Relaxed surfaces of ZrMg2S3 (P-3m1)

Miller indices refer to the conventional cell with roughly a = 3.6 Å, c = 9.2 Å. A slab's termination, or an adsorbate's site, needn't be the most stable one. Unless it was free, the lattice is the bulk crystal's, which may come from another functional.

A (10-12) slab (10 Mg, 15 S and 5 Zr atoms), relaxed in r2SCAN+rVV10 with the first 6 atoms held:
30
Lattice="3.5602 0 0 0 11.3432 0 0 0 25.4873" pbc="T T F"
Mg 0 0.8 12.706
S 1.78 2.643 12.676
Zr 0 4.639 12.744
S 1.78 10.31 12.744
S 1.78 6.634 12.812
Mg 0 8.477 12.781
S 1.78 6.07 7.242
S 1.78 2.418 7.414
S 1.78 10.014 7.532
Mg 0 0.552 7.648
Mg 0 4.274 7.575
Zr 0 7.923 7.857
Zr 1.78 6.483 9.941
Mg 1.78 2.544 10.012
S 0 0.722 10.144
S 0 4.412 10.105
Mg 1.78 10.216 10.124
S 0 8.41 10.313
S 0 0.867 15.174
S 0 8.555 15.343
S 0 4.865 15.382
Mg 1.78 10.404 15.363
Zr 1.78 2.794 15.546
Mg 1.78 6.733 15.475
Zr 0 1.354 17.63
Mg 0 8.725 17.839
Mg 0 5.003 17.913
S 1.78 10.607 17.955
S 1.78 6.859 18.073
S 1.78 3.207 18.246
